Relaxed structures from a DFT study of Cr on Ni's site in NiSi (Pnma)

They can include metastable forms and reference structures, such as a clean host or a free molecule. Learned potentials proposed many of the starting structures, and made any amorphous part.

A periodic cell (CrNi47Si48, net moment 1.9 μB), relaxed in r2SCAN:
96
Lattice="0 0 -11.137 0 -10.035 -5.5685 -10.221 0 -5.5685" pbc="T T T"
Ni -10.183 -9.194 -21.228
Si -9.307 -9.199 -19.027
Si -9.312 -5.853 -19.03
Ni -7.707 -7.526 -18.435
Ni -5.15 -7.509 -17.758
Si -6.754 -9.186 -17.165
Si -6.763 -5.844 -17.166
Si -8.584 -4.191 -16.256
Si -8.584 -0.827 -16.256
Si -8.579 -7.52 -16.24
Si -3.478 -7.513 -16.243
Ni -10.176 -9.197 -15.655
Ni -5.072 -9.175 -15.662
Ni -10.183 -5.858 -15.659
Ni -10.169 -2.509 -15.66
Ni -5.077 -5.808 -15.644
Ni -7.627 -9.192 -14.972
Ni -2.511 -9.186 -14.98
Ni -2.509 -5.871 -14.963
Ni -7.629 -5.847 -14.968
Ni -7.645 -2.509 -15.008
Si -6.026 -7.505 -14.391
Si -0.907 -7.526 -14.385
Si -6.029 -4.16 -14.339
Si -6.029 -0.858 -14.339
Si -9.312 -9.2 -13.462
Si -4.195 -9.175 -13.486
Si -9.307 -5.854 -13.458
Si -9.3 -2.509 -13.463
Si -4.222 -2.509 -13.461
Si -4.197 -5.855 -13.442
Ni -7.707 -7.527 -12.867
Ni -2.591 -7.529 -12.868
Ni -2.605 -4.171 -12.859
Ni -2.605 -0.847 -12.859
Ni -7.708 -4.185 -12.849
Ni -7.708 -0.833 -12.849
Ni -5.15 -7.543 -12.189
Ni -0.04 -7.522 -12.191
Ni -0.05 -4.185 -12.193
Ni -5.154 -4.194 -12.146
Ni -5.154 -0.823 -12.146
Si -6.763 -9.208 -11.598
Si -1.635 -9.198 -11.601
Si -6.754 -5.866 -11.597
Si -1.646 -5.852 -11.605
Si -6.747 -2.509 -11.591
Si -1.643 -2.509 -11.594
Si -8.579 -7.532 -10.671
Si -3.478 -7.54 -10.674
Si -8.586 -4.178 -10.66
Si -3.468 -4.185 -10.656
Si -8.586 -0.84 -10.66
Si -3.468 -0.833 -10.656
Ni -5.077 -9.244 -10.075
Ni -10.176 -5.856 -10.087
Ni -5.072 -5.878 -10.093
Ni -10.202 -2.509 -10.087
Ni -5.072 -2.509 -10.066
Ni -7.629 -9.206 -9.399
Ni -2.509 -9.182 -9.395
Ni -7.627 -5.861 -9.404
Ni -2.511 -5.867 -9.411
Ni -7.625 -2.509 -9.399
Ni -2.522 -2.509 -9.396
Si -6.026 -7.548 -8.823
Si -0.907 -7.526 -8.816
Si -6.019 -4.197 -8.827
Si -0.906 -4.185 -8.828
Si -6.019 -0.82 -8.827
Si -0.906 -0.833 -8.828
Si -4.197 -9.198 -7.873
Si -4.195 -5.877 -7.918
Si -9.315 -2.509 -7.891
Si -4.203 -2.509 -7.855
Ni -2.591 -7.524 -7.3
Ni -7.716 -4.186 -7.323
Ni -2.586 -4.194 -7.323
Ni -7.716 -0.832 -7.323
Ni -2.586 -0.823 -7.323
Ni -5.144 -4.235 -6.663
Ni -5.144 -0.782 -6.663
Ni -0.04 -7.53 -6.622
Ni -0.031 -4.184 -6.626
Ni -0.031 -0.834 -6.626
Si -6.765 -2.509 -6.087
Si -1.631 -2.509 -6.068
Si -1.646 -9.201 -6.036
Si -1.635 -5.855 -6.033
Si -3.427 -4.227 -5.141
Si -3.427 -0.79 -5.141
Cr -5.033 -2.509 -4.563
Ni -2.506 -2.509 -3.874
Si -0.927 -4.182 -3.251
Si -0.927 -0.835 -3.251
Ni -0.05 -0.833 -1.056

A periodic cell (CrNi47Si48, net moment 0.8 μB), relaxed in RPBE:
96
Lattice="0 0 -11.3348 0 -10.1352 -5.6674 -10.4258 0 -5.6674" pbc="T T T"
Ni -10.39 -9.283 -21.606
Si -9.492 -9.291 -19.371
Si -9.494 -5.912 -19.373
Ni -7.86 -7.603 -18.767
Ni -5.254 -7.584 -18.072
Si -6.884 -9.283 -17.472
Si -6.904 -5.903 -17.468
Si -8.75 -7.596 -16.535
Si -3.551 -7.582 -16.533
Si -8.758 -4.234 -16.548
Si -8.758 -0.833 -16.548
Ni -10.379 -9.286 -15.935
Ni -5.171 -9.269 -15.945
Ni -10.39 -5.92 -15.939
Ni -5.182 -5.856 -15.923
Ni -10.37 -2.534 -15.936
Ni -7.807 -2.534 -15.269
Ni -7.778 -9.283 -15.239
Ni -2.562 -9.277 -15.245
Ni -7.779 -5.905 -15.232
Ni -2.562 -5.92 -15.226
Si -6.143 -7.577 -14.646
Si -0.929 -7.6 -14.633
Si -6.146 -4.176 -14.611
Si -6.146 -0.891 -14.611
Si -4.308 -2.534 -13.753
Si -9.494 -9.291 -13.705
Si -4.281 -9.266 -13.734
Si -9.492 -5.912 -13.703
Si -4.281 -5.907 -13.682
Si -9.489 -2.534 -13.702
Ni -7.86 -7.6 -13.099
Ni -2.645 -7.606 -13.096
Ni -7.856 -4.224 -13.085
Ni -2.657 -4.202 -13.086
Ni -2.657 -0.866 -13.086
Ni -7.856 -0.844 -13.085
Ni -5.254 -7.619 -12.405
Ni -0.042 -7.598 -12.406
Ni -5.252 -4.221 -12.373
Ni -0.052 -4.231 -12.407
Ni -5.252 -0.847 -12.373
Si -6.904 -9.3 -11.801
Si -1.675 -9.294 -11.795
Si -6.884 -5.92 -11.805
Si -1.682 -5.911 -11.807
Si -6.881 -2.534 -11.792
Si -1.671 -2.534 -11.785
Si -8.75 -7.607 -10.867
Si -3.551 -7.621 -10.865
Si -8.755 -4.22 -10.858
Si -8.755 -0.848 -10.857
Si -3.539 -4.223 -10.849
Si -3.539 -0.844 -10.849
Ni -5.182 -9.347 -10.256
Ni -10.379 -5.917 -10.267
Ni -5.171 -5.934 -10.278
Ni -10.401 -2.534 -10.269
Ni -5.173 -2.534 -10.241
Ni -7.779 -9.298 -9.565
Ni -2.562 -9.283 -9.558
Ni -7.778 -5.919 -9.572
Ni -2.562 -5.926 -9.578
Ni -7.775 -2.534 -9.566
Ni -2.578 -2.534 -9.552
Si -6.143 -7.625 -8.978
Si -0.929 -7.603 -8.966
Si -6.14 -4.241 -8.977
Si -0.927 -4.227 -8.977
Si -6.14 -0.827 -8.977
Si -0.927 -0.84 -8.977
Si -4.281 -5.937 -8.066
Si -4.281 -9.296 -8.015
Si -9.502 -2.534 -8.035
Si -4.291 -2.534 -7.98
Ni -7.872 -4.218 -7.451
Ni -7.872 -0.85 -7.451
Ni -2.645 -7.596 -7.428
Ni -2.639 -4.237 -7.445
Ni -2.639 -0.831 -7.445
Ni -5.251 -4.289 -6.783
Ni -5.251 -0.779 -6.783
Ni -0.042 -7.605 -6.738
Ni -0.033 -4.23 -6.741
Ni -0.033 -0.838 -6.741
Si -6.876 -2.534 -6.172
Si -1.66 -2.534 -6.17
Si -1.682 -9.292 -6.14
Si -1.675 -5.909 -6.128
Si -3.518 -4.243 -5.215
Si -3.518 -0.825 -5.215
Cr -5.132 -2.534 -4.667
Ni -2.527 -2.534 -3.934
Si -0.941 -4.226 -3.303
Si -0.941 -0.841 -3.303
Ni -0.052 -0.837 -1.072
